Relaxed structures from a DFT study of an O vacancy in amorphous InGaZnO4 (cooled at 270 K/ps)

They can include metastable forms and reference structures, such as a clean host or a free molecule. Learned potentials proposed many of the starting structures, and made any amorphous part.

A periodic cell (Ga24In24O95Zn24, charge +2), relaxed in r2SCAN:
167
Lattice="13.0541 0 0 0 13.0541 0 0 0 13.0541" pbc="T T T"
O 11.319 4.038 0.235
O 4.507 11.712 0.338
O 10.097 11.853 0.362
O 9.732 2.119 0.524
In 4.79 6.861 0.516
O 7.319 10.24 0.638
O 9.676 8.167 0.719
Zn 6.812 4.545 1.093
O 0.336 12.323 1.087
In 2.664 12.467 1.083
Zn 9.414 0.362 1.246
Zn 3.92 3.376 1.152
O 2.224 10.113 1.193
In 9.298 10.158 1.249
O 8.838 4.823 1.331
O 4.798 9.145 1.27
O 2.859 1.696 1.366
Ga 11.358 2.556 1.434
Ga 0.407 10.28 1.559
O 0.112 2.166 1.664
Zn 6.624 1.599 1.795
O 6.294 6.245 1.799
Zn 12.354 7.018 1.843
O 0.42 5.298 1.924
Zn 9.443 6.629 1.901
In 5.766 10.952 1.945
O 3.079 7.065 1.99
O 5.718 3.264 2.129
Ga 3.19 8.892 2.231
O 12.906 8.723 2.415
O 5.712 0.026 2.585
O 11.015 0.619 2.559
O 8.269 1.004 2.715
O 2.912 4.234 2.713
Ga 12.65 12.932 2.7
Ga 2.005 5.836 2.775
O 3.109 12.141 3.035
In 1.763 2.399 3.059
O 11.011 3.291 3.127
Zn 9.264 4.282 3.133
O 11.042 6.308 3.121
O 10.002 10.133 3.163
O 0.019 11.149 3.325
Ga 6.68 6.404 3.559
Zn 4.637 3.868 3.702
O 8.486 6.119 3.706
O 6.961 10.9 3.697
Zn 4.186 0.465 3.78
In 12.446 4.741 3.893
O 0.724 0.619 3.989
O 3.483 9.141 3.968
In 9.887 1.551 4.116
In 11.892 9.407 4.086
O 6.3 8.065 4.202
Zn 1.668 11.905 4.223
In 7.086 13.016 4.235
O 1.01 6.234 4.331
O 3.595 2.231 4.384
O 5.246 5.562 4.451
O 0.77 3.267 4.748
Ga 9.374 10.913 4.701
O 8.969 3.347 4.769
Ga 6.725 9.628 5.037
O 9.037 12.724 5.027
In 10.048 6.443 5.159
In 4.48 7.596 5.166
O 6.812 1.856 5.41
Zn 2.323 9.594 5.415
O 5.169 12.79 5.434
Zn 12.955 1.653 5.489
O 10.913 8.274 5.547
O 0.437 9.032 5.592
O 11.034 10.931 5.581
O 11.485 5.025 5.749
O 11.102 1.438 5.924
Ga 1.107 7.23 5.875
O 8.319 9.94 5.858
O 2.498 11.432 5.946
In 2.542 3.016 6.117
Ga 7.76 3.298 6.101
O 5.245 9.635 6.144
O 2.78 7.885 6.274
O 3.147 4.954 6.403
Ga 5.501 1.218 6.492
Zn 4.996 5.018 6.485
Zn 4.458 11.384 6.559
Zn 10.615 12.532 6.618
O 8.902 6.944 6.814
Zn 12.306 10.063 6.809
O 1.352 1.288 6.853
O 6.755 4.569 6.86
Zn 9.535 8.767 6.871
Zn 1.347 12.415 7.046
O 5.358 6.932 7.121
O 4.282 2.35 7.253
O 12.439 12.09 7.395
Ga 10.342 2.024 7.549
O 0.649 6.461 7.514
In 12.309 4.777 7.625
O 8.799 3.031 7.67
O 1.155 3.734 7.948
In 7.273 6.434 7.874
O 6.167 0.556 8.088
Zn 2.335 5.433 8.084
In 4.957 8.762 8.124
O 9.78 0.373 8.174
O 11.45 3.072 8.521
O 4.513 10.884 8.476
Ga 1.274 2.033 8.597
O 12.685 9.392 8.602
O 9.771 9.731 8.603
Zn 7.955 0.26 8.811
O 6.971 8.467 8.787
O 11.315 6.168 8.932
Zn 12.806 7.401 9.038
O 3.167 8.37 9.047
O 1.43 11.831 8.971
In 4.839 1.7 9.222
Ga 12.677 12.479 9.16
Ga 8.379 3.555 9.418
In 1.725 9.748 9.439
Ga 8.122 9.73 9.448
O 7.46 11.46 9.493
O 13.013 1.168 9.561
O 2.741 1.536 9.59
O 7.636 5.23 9.571
Ga 11.226 9.889 9.684
Ga 5.654 11.358 9.826
O 2.957 5.49 9.867
O 7.523 2.041 10.047
O 11.735 11.536 10.411
In 2.728 12.638 10.444
Ga 10.799 5.35 10.474
O 4.87 12.906 10.549
In 11.726 2.535 10.625
Zn 2.83 7.242 10.59
O 0.881 8.059 10.576
O 9.829 3.657 10.733
O 5.016 2.931 10.85
O 12.433 4.525 10.854
O 11.227 8.622 11.018
O 2.518 10.673 11.112
O 8.504 9.184 11.233
O 5.604 10.079 11.23
In 3.44 4.195 11.323
Zn 7.507 5.953 11.368
Ga 6.685 2.59 11.61
O 9.574 6.211 11.57
Ga 9.756 7.983 11.942
Ga 12.843 8.483 12.012
O 12.2 1.18 12.168
Ga 6.892 9.153 12.21
O 2.142 0.179 12.279
O 1.686 3.686 12.347
O 7.543 4.076 12.309
O 6.532 7.343 12.253
O 3.479 7.789 12.253
In 3.805 9.827 12.447
Zn 5.393 13.032 12.421
In 11.957 12.12 12.49
In 0.073 4.965 12.831
O 6.56 1.316 12.904
In 1.101 1.783 12.935
Ga 9.45 3.833 12.866
O 12.662 10.084 12.909
O 4.47 4.799 13.009
O 12.559 6.968 12.952

A periodic cell (Ga24In24O95Zn24, charge +2), relaxed in r2SCAN:
167
Lattice="13.0541 0 0 0 13.0541 0 0 0 13.0541" pbc="T T T"
O 11.348 3.994 0.219
O 4.53 11.695 0.341
O 10.112 11.841 0.353
O 9.757 2.082 0.469
In 4.793 6.849 0.499
O 7.341 10.211 0.623
O 9.695 8.15 0.712
O 0.477 12.449 0.956
Zn 6.835 4.533 1.105
In 2.702 12.4 1.137
Zn 9.418 0.346 1.242
Zn 3.947 3.377 1.185
O 2.239 10.1 1.208
In 9.313 10.14 1.233
O 8.865 4.795 1.321
O 4.821 9.14 1.261
Ga 11.361 2.534 1.431
O 2.885 1.696 1.468
Ga 0.428 10.222 1.572
O 0.111 2.077 1.699
Zn 6.597 1.591 1.779
O 6.301 6.24 1.789
O 0.431 5.269 1.936
Zn 9.442 6.613 1.887
Zn 12.362 6.995 1.854
In 5.806 10.97 1.903
O 3.074 7.057 1.96
O 5.739 3.282 2.168
Ga 3.232 8.876 2.23
O 11.027 0.615 2.519
O 12.935 8.687 2.451
O 5.701 0.03 2.597
Ga 12.733 0.003 2.575
O 8.267 1.006 2.686
O 2.93 4.249 2.744
Ga 2.014 5.843 2.783
In 1.781 2.426 3.099
O 11.019 3.279 3.118
Zn 9.268 4.276 3.138
O 11.04 6.293 3.116
O 3.123 12.103 3.092
O 9.996 10.113 3.151
O 0.005 11.204 3.184
Ga 6.676 6.41 3.553
Zn 4.655 3.869 3.733
O 8.486 6.114 3.691
O 6.981 10.905 3.681
Zn 4.176 0.463 3.802
In 12.445 4.741 3.899
O 0.732 0.619 3.992
O 3.485 9.093 3.975
In 9.899 1.541 4.099
In 11.889 9.436 4.074
O 6.306 8.064 4.218
Zn 1.627 11.901 4.22
In 7.085 13.025 4.225
O 1.012 6.239 4.335
O 3.607 2.237 4.415
O 5.252 5.574 4.466
Ga 9.367 10.915 4.678
O 0.761 3.274 4.763
O 8.984 3.334 4.769
Ga 6.72 9.641 5.029
O 9.043 12.73 5.007
In 10.046 6.461 5.145
In 4.489 7.588 5.199
O 6.813 1.868 5.391
Zn 2.345 9.602 5.416
O 5.182 12.788 5.446
Zn 12.95 1.644 5.484
O 10.922 8.288 5.547
O 11.042 10.94 5.543
O 0.443 9.059 5.568
O 11.471 5.034 5.742
O 11.101 1.44 5.924
Ga 1.108 7.252 5.869
O 8.318 9.954 5.85
O 2.491 11.438 5.942
In 2.539 3.025 6.13
Ga 7.774 3.294 6.102
O 5.247 9.639 6.149
O 2.777 7.899 6.299
O 3.157 4.961 6.42
Ga 5.514 1.227 6.486
Zn 5.006 5.012 6.502
Zn 4.46 11.391 6.571
Zn 10.61 12.535 6.596
O 1.343 1.284 6.843
O 8.897 6.952 6.8
Zn 12.291 10.047 6.8
O 6.772 4.574 6.851
Zn 9.524 8.774 6.862
Zn 1.335 12.411 7.041
O 4.276 2.347 7.239
O 5.352 6.93 7.155
O 12.428 12.072 7.376
O 0.642 6.472 7.503
Ga 10.354 2.02 7.56
In 12.296 4.791 7.616
O 8.796 3.01 7.68
O 1.138 3.74 7.924
In 7.282 6.433 7.878
O 6.196 0.602 8.086
Zn 2.323 5.44 8.087
In 4.964 8.778 8.145
O 9.799 0.363 8.178
O 11.439 3.096 8.533
O 4.525 10.896 8.485
Ga 1.238 2.04 8.575
O 12.683 9.388 8.599
O 9.772 9.732 8.598
Zn 7.967 0.279 8.836
O 6.984 8.471 8.778
O 11.316 6.18 8.935
Zn 12.817 7.402 9.039
O 1.403 11.831 8.971
O 3.177 8.406 9.09
Ga 12.636 12.474 9.138
In 4.803 1.695 9.198
Ga 8.395 3.539 9.433
Ga 8.12 9.742 9.443
O 12.972 1.165 9.517
In 1.714 9.76 9.472
O 7.463 11.472 9.497
O 2.698 1.558 9.577
O 7.665 5.221 9.568
Ga 11.224 9.872 9.681
O 2.886 5.482 9.89
Ga 5.66 11.386 9.851
O 7.569 2.027 10.095
O 11.734 11.521 10.41
In 2.688 12.654 10.424
Ga 10.813 5.351 10.474
O 4.826 12.925 10.494
In 11.765 2.547 10.649
Zn 2.824 7.236 10.6
O 0.873 8.069 10.588
O 5.024 2.998 10.757
O 9.854 3.654 10.753
O 12.455 4.542 10.853
O 11.228 8.632 11.04
O 8.501 9.179 11.224
O 5.591 10.051 11.199
O 2.425 10.723 11.185
In 3.407 4.165 11.322
Zn 7.513 5.936 11.367
Ga 6.646 2.604 11.599
O 9.584 6.204 11.57
Ga 9.745 7.976 11.934
Ga 12.839 8.476 12.029
O 12.319 1.141 12.131
O 6.535 7.331 12.239
O 3.486 7.806 12.248
Ga 6.884 9.144 12.193
O 2.668 0.395 12.314
O 7.544 4.069 12.309
Zn 4.917 0.247 12.428
O 1.675 3.622 12.368
In 3.812 9.844 12.433
In 11.959 12.102 12.48
Ga 9.461 3.807 12.844
In 0.096 4.943 12.838
O 6.295 1.411 12.915
O 12.658 10.081 12.948
In 1.185 1.693 12.989
O 4.444 4.785 13.002
O 12.591 6.956 12.97

A periodic cell (Ga24In24O95Zn24, charge +2), relaxed in HSE06:
167
Lattice="13.0541 0 0 0 13.0541 0 0 0 13.0541" pbc="T T T"
O 11.305 4.086 0.266
O 4.505 11.726 0.351
O 10.119 11.847 0.373
O 9.772 2.127 0.522
In 4.794 6.862 0.501
O 7.337 10.242 0.644
O 9.675 8.175 0.715
Zn 3.916 3.383 1.149
Zn 6.81 4.551 1.095
O 0.319 12.318 1.094
In 2.659 12.473 1.088
O 2.224 10.118 1.207
In 9.311 10.16 1.249
Zn 9.448 0.376 1.252
O 8.826 4.813 1.343
O 4.804 9.168 1.273
O 2.841 1.702 1.357
Ga 11.367 2.6 1.45
O 0.113 2.202 1.638
Ga 0.408 10.281 1.554
Zn 6.623 1.596 1.786
O 6.275 6.247 1.801
Zn 12.355 7.017 1.839
O 0.421 5.306 1.925
Zn 9.437 6.626 1.9
In 5.783 10.963 1.93
O 3.069 7.072 1.962
O 5.712 3.265 2.12
Ga 3.202 8.893 2.223
O 12.854 8.744 2.398
O 5.724 0.025 2.589
O 11.021 0.625 2.585
O 8.273 1.007 2.711
O 2.904 4.239 2.701
Ga 12.639 12.913 2.708
Ga 2.008 5.841 2.76
In 1.755 2.405 3.045
O 3.099 12.173 3.03
O 11.024 3.298 3.148
O 11.035 6.295 3.118
Zn 9.283 4.296 3.152
O 10 10.159 3.159
O 0.024 11.145 3.331
Ga 6.674 6.412 3.555
Zn 4.627 3.884 3.685
O 8.479 6.124 3.714
O 6.941 10.911 3.69
Zn 4.202 0.47 3.786
In 12.454 4.753 3.9
O 0.713 0.629 3.969
O 3.47 9.122 3.962
In 9.882 1.549 4.118
In 11.885 9.421 4.083
O 6.303 8.069 4.2
Zn 1.669 11.927 4.22
In 7.094 13.019 4.226
O 1.019 6.229 4.321
O 3.583 2.239 4.366
O 5.237 5.579 4.448
O 0.777 3.27 4.734
Ga 9.383 10.92 4.705
O 8.964 3.328 4.768
Ga 6.725 9.637 5.02
O 9.033 12.725 5.014
In 10.05 6.46 5.153
In 4.492 7.62 5.167
O 6.824 1.841 5.431
Zn 2.309 9.574 5.411
O 5.185 12.789 5.44
Zn 12.957 1.661 5.474
O 10.88 8.296 5.511
O 0.426 9.007 5.587
O 11.034 10.934 5.588
O 11.494 5.058 5.747
O 8.312 9.949 5.842
O 11.102 1.442 5.925
Ga 1.115 7.212 5.87
O 2.483 11.416 5.942
In 2.555 2.989 6.103
Ga 7.765 3.293 6.106
O 5.248 9.625 6.13
O 2.785 7.862 6.256
O 3.162 4.901 6.436
Ga 5.526 1.195 6.515
Zn 5.006 5.049 6.477
Zn 4.453 11.369 6.536
Zn 10.634 12.541 6.621
O 1.357 1.287 6.843
O 6.769 4.582 6.838
O 8.915 6.939 6.819
Zn 12.323 10.061 6.807
Zn 9.516 8.773 6.864
O 5.38 6.948 7.119
Zn 1.367 12.416 7.068
O 4.266 2.292 7.25
O 12.458 12.073 7.396
Ga 10.339 2.026 7.547
O 0.651 6.448 7.505
In 12.297 4.782 7.622
O 8.794 3.026 7.675
O 1.126 3.723 7.95
In 7.287 6.431 7.865
O 6.177 0.577 8.125
Zn 2.319 5.392 8.095
In 4.979 8.77 8.119
O 9.789 0.38 8.174
O 11.426 3.093 8.519
O 4.563 10.879 8.457
Ga 1.263 2.026 8.583
O 12.692 9.395 8.611
O 9.775 9.725 8.612
Zn 7.969 0.269 8.847
O 6.98 8.473 8.783
O 11.349 6.154 8.957
Zn 12.828 7.404 9.03
O 3.186 8.411 9.041
O 1.431 11.827 8.994
In 4.803 1.689 9.22
Ga 12.675 12.469 9.158
Ga 8.394 3.561 9.423
O 12.981 1.169 9.512
Ga 8.127 9.733 9.454
In 1.731 9.753 9.463
O 7.468 11.461 9.513
O 2.717 1.52 9.59
O 7.646 5.233 9.558
Ga 11.232 9.884 9.688
Ga 5.661 11.362 9.827
O 2.963 5.492 9.875
O 7.559 2.051 10.069
O 11.738 11.532 10.411
Ga 10.816 5.34 10.49
In 2.715 12.641 10.468
O 4.848 12.899 10.543
In 11.725 2.527 10.607
Zn 2.861 7.259 10.572
O 0.896 8.073 10.575
O 9.839 3.66 10.741
O 5.011 2.935 10.825
O 12.431 4.495 10.883
O 11.234 8.63 11.029
O 2.55 10.677 11.113
O 8.507 9.179 11.233
In 3.442 4.201 11.321
O 5.622 10.102 11.251
Zn 7.522 5.955 11.361
Ga 6.681 2.599 11.598
O 9.586 6.221 11.561
Ga 9.762 7.988 11.94
Ga 12.853 8.481 12.011
O 12.227 1.167 12.124
O 3.521 7.81 12.236
Ga 6.903 9.156 12.215
O 2.122 0.172 12.293
O 1.691 3.686 12.341
O 7.548 4.075 12.308
O 6.545 7.349 12.258
Zn 5.387 13.033 12.407
In 3.825 9.84 12.452
In 11.963 12.119 12.487
In 0.075 4.955 12.843
O 6.539 1.331 12.892
In 1.098 1.79 12.928
Ga 9.451 3.835 12.877
O 12.595 6.963 12.946
O 12.695 10.091 12.891
O 4.461 4.807 12.995

A periodic cell (Ga24In24O95Zn24, charge +2), relaxed in r2SCAN:
167
Lattice="13.0541 0 0 0 13.0541 0 0 0 13.0541" pbc="T T T"
O 11.254 4.276 0.25
O 9.728 2.104 0.283
In 4.727 7.013 0.436
O 4.295 11.818 0.444
O 9.989 11.831 0.549
O 9.739 8.259 0.771
O 7.201 10.292 0.76
Zn 3.744 3.861 0.947
Zn 6.724 4.675 1.014
In 2.354 12.462 0.978
O 0.108 2.485 1.082
O 4.741 9.14 1.093
O 0.221 12.227 1.054
Zn 9.356 0.443 1.326
Ga 11.281 2.664 1.301
O 2.148 10.229 1.326
O 8.799 4.999 1.422
In 9.137 10.16 1.409
Zn 12.386 6.966 1.571
Ga 0.308 10.143 1.569
Zn 6.52 1.666 1.743
O 6.255 6.381 1.78
O 5.537 3.332 1.88
O 0.484 5.322 1.952
Zn 9.431 6.781 2.008
In 5.586 10.983 2.047
O 2.828 0.914 2.311
O 3.183 7.196 2.305
Ga 3.295 9.047 2.304
O 11.021 0.832 2.42
O 0.042 8.522 2.393
O 5.682 0.077 2.623
O 8.223 1.282 2.688
O 2.864 4.154 2.697
Ga 12.473 12.803 2.672
In 1.418 2.362 2.784
Ga 2.053 5.864 2.843
O 11.016 3.424 3.013
Zn 9.155 4.272 3.126
O 11.138 6.652 3.125
O 12.592 10.989 3.172
O 9.845 9.79 3.295
O 3.997 10.307 3.424
Ga 6.668 6.484 3.534
Zn 4.706 3.784 3.588
Zn 4.081 0.53 3.703
O 6.977 10.91 3.665
O 0.438 0.697 3.835
In 12.425 4.859 3.804
O 8.494 6.249 3.777
In 11.617 8.739 3.851
In 7.139 0.009 4.183
In 9.976 1.617 4.164
O 5.474 5.342 4.422
O 1.073 6.188 4.382
O 6.095 7.986 4.447
O 0.803 3.298 4.633
O 9.153 12.657 4.604
O 4.044 2.315 4.734
Zn 0.664 10.889 4.68
O 9.079 3.46 4.832
Ga 9.444 10.838 4.77
Ga 6.602 9.672 4.984
O 0.212 9.023 5.286
Zn 3.44 10.192 5.275
In 9.854 6.344 5.381
In 4.464 6.918 5.405
O 2.94 8.257 5.448
O 5.085 12.896 5.36
Zn 13.023 1.616 5.494
O 6.975 1.861 5.51
O 11.488 5.115 5.64
Ga 1.264 7.536 5.633
O 10.715 8.231 5.702
O 11.067 10.938 5.689
O 2.067 11.473 5.688
O 8.205 9.98 5.877
O 11.175 1.538 5.958
In 2.517 3.175 6.008
Ga 5.302 1.528 6.163
O 5.218 9.99 6.195
Ga 7.979 3.239 6.266
O 3.374 5.161 6.266
Zn 10.731 12.566 6.61
Zn 11.952 9.539 6.687
Zn 5.101 4.507 6.756
O 1.42 1.438 6.901
O 6.921 4.555 6.933
Zn 9.219 8.778 6.999
Zn 5.104 11.843 7.005
O 8.885 6.889 7.093
Zn 1.21 12.484 7.086
O 9.24 0.484 7.341
O 4.401 2.699 7.308
In 12.657 4.866 7.267
O 0.904 6.697 7.274
O 5.255 6.921 7.357
O 12.37 12.508 7.685
Ga 10.468 1.918 7.774
O 9.108 3.231 7.813
O 1.434 3.922 7.768
O 5.944 0.512 7.884
Zn 2.529 5.663 7.994
In 7.169 6.429 8.029
In 4.987 8.89 8.121
O 11.976 3.078 8.342
Zn 7.819 13.051 8.389
O 12.618 9.305 8.463
Ga 1.226 2.249 8.632
O 4.696 10.912 8.617
O 9.701 9.781 8.658
O 1.965 11.831 8.704
O 6.99 8.551 8.788
O 3.123 8.451 8.92
Zn 13.021 7.377 8.956
O 12.021 5.751 9.074
In 4.799 1.715 9.171
In 1.749 9.923 9.406
Ga 12.147 12.985 9.433
O 10.664 1.026 9.479
Ga 8.554 3.742 9.511
Ga 8.093 9.798 9.57
Ga 11.26 9.848 9.622
O 7.419 11.547 9.579
O 2.809 2.147 9.723
O 7.508 5.224 9.676
O 3.016 5.577 9.811
O 0.565 0.99 9.896
Ga 11.767 4.15 9.929
Ga 5.62 11.484 10.057
O 8.048 2.113 10.37
O 11.797 11.422 10.428
In 2.472 12.875 10.409
Zn 2.854 7.324 10.535
O 0.917 8.203 10.483
O 5.311 3.054 10.639
O 4.706 13.037 10.569
O 10.088 3.815 10.673
O 11.166 8.553 10.974
O 0.021 3.673 11.104
In 3.511 4.074 11.092
O 2.287 10.894 11.229
In 10.074 1.713 11.326
O 8.439 9.264 11.343
Zn 7.313 6.051 11.414
O 5.517 10.209 11.377
Ga 6.8 2.663 11.651
O 9.261 6.26 11.843
Ga 12.815 8.355 11.901
O 11.873 0.778 12.021
Ga 9.699 7.997 11.979
In 0.656 1.875 12.066
O 6.361 7.494 12.184
O 2.276 0.614 12.325
O 7.603 4.181 12.347
O 3.246 7.893 12.268
Ga 6.805 9.258 12.323
In 3.637 9.932 12.438
Zn 5.04 0.18 12.506
In 11.801 11.825 12.528
O 2.184 3.634 12.687
Ga 9.525 4.637 12.737
O 4.62 5.027 12.736
O 12.742 6.767 12.767
O 6.437 1.351 12.865
In 0.27 4.724 12.947
O 12.564 9.871 12.954

A periodic cell (Ga24In24O95Zn24, charge +2), relaxed in HSE06:
167
Lattice="13.0541 0 0 0 13.0541 0 0 0 13.0541" pbc="T T T"
O 9.748 2.115 0.272
O 11.248 4.305 0.252
In 4.765 7.061 0.467
O 4.289 11.831 0.464
O 9.994 11.822 0.55
O 9.726 8.269 0.771
O 7.206 10.298 0.789
In 2.342 12.483 0.946
O 0.109 2.506 1.046
Zn 3.757 3.863 0.974
Zn 6.717 4.711 1.032
O 0.21 12.238 1.029
O 4.737 9.164 1.104
Zn 9.375 0.457 1.314
Ga 11.283 2.697 1.297
O 2.137 10.25 1.322
O 8.795 5.007 1.433
In 9.143 10.165 1.411
Zn 12.417 6.967 1.562
Ga 0.3 10.163 1.557
Zn 6.525 1.674 1.761
O 6.279 6.423 1.816
O 5.547 3.344 1.9
O 0.489 5.316 1.945
Zn 9.425 6.784 2.018
In 5.569 10.985 2.069
O 2.81 0.922 2.293
O 3.154 7.212 2.267
Ga 3.271 9.059 2.288
O 11.022 0.85 2.42
O 0.01 8.55 2.381
O 5.676 0.08 2.635
Ga 12.473 12.815 2.647
O 8.225 1.263 2.69
O 2.858 4.157 2.701
In 1.403 2.368 2.76
Ga 2.055 5.865 2.826
O 11.034 3.441 3.01
Zn 9.184 4.282 3.138
O 11.144 6.652 3.101
O 12.591 11.012 3.148
O 9.844 9.798 3.29
O 3.984 10.285 3.427
Zn 4.7 3.794 3.6
Ga 6.675 6.493 3.572
Zn 4.071 0.552 3.694
O 6.936 10.914 3.685
O 0.433 0.723 3.793
In 12.428 4.871 3.802
O 8.502 6.235 3.812
In 11.592 8.71 3.834
In 7.131 0.002 4.18
In 9.961 1.592 4.159
O 5.448 5.365 4.422
O 1.078 6.178 4.362
O 6.11 7.976 4.508
O 0.808 3.303 4.612
O 9.134 12.64 4.59
O 4.037 2.323 4.746
Zn 0.616 10.839 4.68
O 9.079 3.424 4.825
Ga 9.45 10.831 4.775
Ga 6.589 9.678 5.002
O 0.183 8.966 5.271
Zn 3.422 10.16 5.275
In 9.847 6.343 5.414
O 5.072 12.9 5.369
Zn 13.01 1.622 5.458
O 6.96 1.856 5.502
In 4.472 6.909 5.45
O 2.935 8.217 5.452
O 11.505 5.154 5.638
Ga 1.261 7.502 5.632
O 10.672 8.236 5.676
O 11.073 10.928 5.685
O 2.022 11.41 5.694
O 11.164 1.529 5.935
O 8.199 9.986 5.873
In 2.506 3.171 5.988
Ga 5.299 1.518 6.166
Ga 7.96 3.24 6.244
O 5.203 9.988 6.211
O 3.374 5.132 6.293
Zn 10.76 12.566 6.599
Zn 11.934 9.498 6.674
O 1.429 1.407 6.83
Zn 5.105 4.476 6.774
O 6.929 4.598 6.869
Zn 9.191 8.779 7.005
Zn 5.108 11.844 7.013
O 8.896 6.885 7.124
Zn 1.205 12.449 7.088
O 9.253 0.461 7.326
O 4.437 2.689 7.324
In 12.637 4.845 7.283
O 0.906 6.656 7.271
O 5.258 6.931 7.385
O 12.37 12.53 7.693
Ga 10.43 1.918 7.761
O 9.033 3.193 7.815
O 1.411 3.855 7.776
O 5.967 0.5 7.889
Zn 2.501 5.599 8.01
In 7.168 6.427 8.021
In 5.002 8.901 8.133
O 11.861 3.124 8.312
Zn 7.838 13.022 8.376
O 12.596 9.285 8.453
Ga 1.298 2.144 8.575
O 4.716 10.915 8.634
O 9.702 9.765 8.665
O 1.93 11.825 8.731
O 6.995 8.551 8.792
Zn 13.028 7.38 8.947
O 3.142 8.483 8.925
O 12.055 5.741 9.091
In 4.859 1.702 9.185
In 1.779 9.936 9.431
Ga 12.114 13 9.434
O 10.624 1.032 9.476
Ga 8.541 3.744 9.514
O 2.851 1.879 9.594
Ga 8.103 9.789 9.579
Ga 11.262 9.841 9.618
O 7.44 11.533 9.581
O 7.486 5.223 9.665
O 3.033 5.582 9.822
O 0.511 1.03 9.874
Ga 11.754 4.14 9.926
Ga 5.647 11.483 10.064
O 8.024 2.137 10.392
O 11.774 11.424 10.417
In 2.509 12.888 10.396
Zn 2.864 7.355 10.522
O 0.928 8.23 10.476
O 4.766 13.032 10.596
O 5.275 3.056 10.673
O 10.072 3.819 10.667
O 11.173 8.555 10.982
O 13.04 3.663 11.129
In 3.611 4.22 11.185
O 2.352 10.911 11.225
In 10.056 1.728 11.316
Zn 7.331 6.067 11.408
O 8.45 9.269 11.35
O 5.549 10.23 11.403
Ga 6.793 2.685 11.676
O 9.272 6.269 11.841
Ga 12.823 8.356 11.895
O 11.834 0.754 11.991
In 0.593 1.851 12.024
Ga 9.706 8.004 11.985
O 6.394 7.512 12.213
O 3.314 7.908 12.25
O 2.202 0.614 12.299
Ga 6.83 9.275 12.342
O 7.599 4.203 12.357
In 3.669 9.945 12.438
Zn 5.11 0.143 12.519
In 11.785 11.813 12.513
O 2.229 3.707 12.67
Ga 9.519 4.654 12.749
O 4.688 5.069 12.811
O 12.793 6.77 12.758
O 6.455 1.369 12.883
In 0.276 4.717 12.943
O 12.581 9.881 12.935
